Relaxed surfaces of InSe (R3m)

Miller indices refer to the conventional cell with roughly a = 4.0 Å, c = 25.8 Å. A slab's termination, or an adsorbate's site, needn't be the most stable one. Unless it was free, the lattice is the bulk crystal's, which may come from another functional.

A (1 0 -1 10) slab (14 In and 14 Se atoms), relaxed in r2SCAN+rVV10 with the first 10 atoms held:
28
Lattice="4.0192 0 0 0 14.332 0 0 0 28.8635" pbc="T T F"
In 2.01 13.135 12.964
In 0 8.682 13.176
Se 2.01 1.426 13.3
Se 2.01 6.999 13.52
In 0 1.621 15.007
In 2.01 11.5 15.219
Se 0 4.244 15.343
Se 0 9.817 15.563
In 2.01 4.439 17.051
In 0 14.318 17.262
Se 0 6.741 7.388
Se 2.01 2.895 7.568
In 0 4.19 8.34
In 2.01 7.468 8.907
Se 2.01 10.13 9.169
In 0 10.277 10.871
Se 0 4.178 11.094
In 2.01 5.858 11.13
Se 0 12.927 11.285
Se 2.01 7.096 17.262
Se 2.01 12.629 17.643
In 0 7.58 18.888
In 2.01 2.751 19.305
Se 0 1.088 19.696
Se 0 9.662 20.303
In 2.01 11.562 20.606
In 0 5.403 20.724
Se 2.01 3.972 21.719
